Relaxed point defects in MnCo6Al5 (Cmmm)

Each is one defect in a periodic cell, named by the atoms that it adds and removes. Nearby atoms may have rearranged, and its site needn't be the most stable one. Unless it was free, the lattice is the bulk crystal's, which may come from another functional.

One Mn vacancy (Al30Co36Mn5, net moment 0.1 μB), relaxed in r2SCAN:
71
Lattice="6.0548 6.0614 0 -6.0548 6.0614 0 0 12.1228 11.2085" pbc="T T T"
Co 0 0.061 0.03
Al 0 4.044 0.016
Mn -2.017 6.067 0
Mn 2.017 6.067 0
Al -4.071 8.074 0.028
Al 0 8.059 0.013
Al 4.071 8.074 0.028
Co -2.039 4.059 1.406
Co 2.039 4.059 1.406
Co -4.06 6.042 1.382
Co 0 6.043 1.424
Co 4.06 6.042 1.382
Co -2.043 8.088 1.407
Co 2.043 8.088 1.407
Co 0 10.129 1.384
Al 0 3.988 2.779
Al -2.026 6.069 2.804
Al 2.026 6.069 2.804
Al -4.075 8.091 2.789
Al 0 8.096 2.794
Al 4.074 8.091 2.789
Al -2.01 10.095 2.81
Al 2.009 10.095 2.81
Al 0 12.169 2.785
Co 0 6.057 4.181
Co -2.022 8.088 4.198
Co 2.022 8.088 4.198
Co -4.046 10.092 4.187
Co 0 10.104 4.203
Co 4.046 10.092 4.187
Co -2.008 12.135 4.173
Co 2.008 12.135 4.173
Co 0 14.154 4.251
Al 0 8.06 5.6
Al -2.022 10.125 5.601
Al 2.022 10.125 5.601
Mn -4.038 12.122 5.601
Mn 0 12.124 5.606
Mn 4.038 12.122 5.601
Al -2.025 14.126 5.609
Al 2.025 14.126 5.609
Al 0 16.19 5.609
Co 0 10.093 7.008
Co -2.022 12.123 7.025
Co 2.022 12.123 7.025
Co -4.041 14.149 7.012
Co 0 14.149 7.015
Co 4.04 14.149 7.012
Co -2.017 16.159 7.014
Co 2.017 16.159 7.014
Co 0 18.187 7.026
Al 0 12.113 8.385
Al -2.024 14.147 8.408
Al 2.023 14.147 8.408
Al -4.038 16.159 8.413
Al 0 16.154 8.414
Al 4.037 16.159 8.413
Al -2.023 18.183 8.419
Al 2.022 18.183 8.419
Al 0 20.221 8.423
Co 0 14.101 9.8
Co -2.009 16.148 9.826
Co 2.009 16.148 9.826
Co -4.063 18.186 9.823
Co 0 18.182 9.8
Co 4.062 18.186 9.823
Co -2.024 20.21 9.816
Co 2.024 20.21 9.816
Co 0 22.263 9.842
Al -4.028 16.161 11.207
Al 4.028 16.161 11.207

One Co vacancy (Al30Co35Mn6, net moment 0.4 μB), relaxed in r2SCAN:
71
Lattice="6.0548 6.0614 0 -6.0548 6.0614 0 0 12.1228 11.2085" pbc="T T T"
Mn 0 0.055 0.039
Al 0 4.033 0.008
Al -4.072 8.06 0.019
Al 0 8.062 0.01
Al 4.072 8.06 0.019
Co -2.037 4.053 1.399
Co 2.037 4.053 1.399
Co -4.012 6.043 1.416
Co 0 6.037 1.416
Co 4.012 6.043 1.416
Co -2.043 8.085 1.404
Co 2.043 8.085 1.404
Co 0 10.107 1.411
Al 0 3.992 2.779
Al -2.013 6.065 2.81
Al 2.013 6.065 2.81
Al -4.08 8.082 2.781
Al 0 8.084 2.797
Al 4.08 8.082 2.781
Al -2.013 10.093 2.808
Al 2.013 10.093 2.808
Al 0 12.162 2.774
Co 0 6.054 4.184
Co -2.024 8.088 4.198
Co 2.024 8.088 4.198
Co -4.046 10.086 4.185
Co 0 10.101 4.2
Co 4.046 10.086 4.185
Co -2.01 12.13 4.174
Co 2.01 12.13 4.174
Co 0 14.149 4.243
Al 0 8.062 5.597
Al -2.02 10.125 5.598
Al 2.02 10.125 5.598
Mn -4.035 12.12 5.599
Mn 0 12.126 5.605
Mn 4.035 12.12 5.599
Al -2.021 14.122 5.605
Al 2.021 14.122 5.605
Al 0 16.185 5.604
Co 0 10.094 7.005
Co -2.022 12.122 7.02
Co 2.022 12.122 7.02
Co -4.04 14.15 7.005
Co 4.04 14.15 7.005
Co 0 14.152 7.009
Co -2.019 16.158 7.005
Co 2.019 16.158 7.005
Co 0 18.187 7.018
Al 0 12.117 8.398
Al -2.025 14.148 8.402
Al 2.025 14.148 8.402
Al -4.037 16.161 8.41
Al 0 16.164 8.403
Al 4.037 16.161 8.41
Al -2.019 18.183 8.41
Al 2.019 18.183 8.41
Al 0 20.216 8.414
Co 0 14.143 9.771
Co -2.009 16.146 9.822
Co 2.009 16.146 9.822
Co -4.042 18.194 9.802
Co 0 18.182 9.794
Co 4.042 18.194 9.802
Co -2.022 20.212 9.812
Co 2.022 20.212 9.812
Co 0 22.235 9.816
Al -4.045 16.18 11.206
Al 4.045 16.18 11.206
Mn -2.013 18.188 11.204
Mn 2.013 18.188 11.204

One Al vacancy (Al29Co36Mn6, net moment 4.6 μB), relaxed in r2SCAN:
71
Lattice="6.0548 6.0614 0 -6.0548 6.0614 0 0 12.1228 11.2085" pbc="T T T"
Mn -0.005 0.009 0
Co -0.049 4.028 0.028
Al -4.006 4.068 0.025
Al 4.041 4.067 0.013
Mn -2.025 6.011 0.04
Al -4.022 8.059 0.004
Al -0.008 8.068 0
Al 4.035 8.104 0.023
Co 0.015 2.044 1.384
Co 1.982 4.046 1.388
Co 0.023 6.032 1.385
Co -4.067 6.081 1.426
Co 4.036 6.091 1.422
Co -2.015 8.082 1.415
Co 1.994 8.075 1.407
Co 0.022 10.099 1.41
Al -0.06 4.039 2.771
Al -2.025 6.03 2.78
Al 2.023 6.061 2.814
Al -4.03 8.095 2.812
Al -0.007 8.085 2.807
Al 4.029 8.129 2.791
Al -2.022 10.103 2.798
Al 2.062 10.105 2.785
Al -0.006 12.129 2.808
Co -0.011 6.052 4.175
Co -2.018 8.086 4.203
Co 2.023 8.101 4.19
Co -4.048 10.099 4.2
Co 0.003 10.098 4.198
Co -2.018 12.132 4.188
Co 2.022 12.118 4.18
Co -0.012 14.164 4.191
Co 4.033 10.1 4.25
Al 0 8.063 5.601
Al -2.019 10.124 5.6
Al 2.01 10.126 5.61
Mn -4.04 12.128 5.601
Mn 0 12.125 5.603
Mn 4.035 12.126 5.608
Al -2.021 14.124 5.61
Al 2.016 14.123 5.602
Al 0.002 16.188 5.607
Co -0.004 10.099 7.012
Co -2.02 12.121 7.023
Co 2.017 12.125 7.025
Co -4.04 14.153 7.012
Co 0 14.151 7.008
Co 4.037 14.154 7.011
Co -2.021 16.162 7.017
Co 2.02 16.16 7.009
Co 0.001 18.188 7.023
Al 0 12.126 8.415
Al -2.021 14.146 8.404
Al 2.023 14.149 8.411
Al -4.037 16.162 8.414
Al 0.008 16.162 8.398
Al 4.031 16.156 8.424
Al -2.018 18.194 8.409
Al 2.019 18.19 8.414
Al -0.001 20.209 8.419
Co -0.002 14.172 9.826
Co -1.975 16.163 9.803
Co 1.979 16.163 9.843
Co -4.037 18.178 9.806
Co 0.003 18.154 9.822
Co 4.038 18.193 9.8
Co -2.018 20.203 9.82
Co 2.025 20.229 9.826
Co 0.003 22.221 9.817
Mn 2.034 18.192 11.206
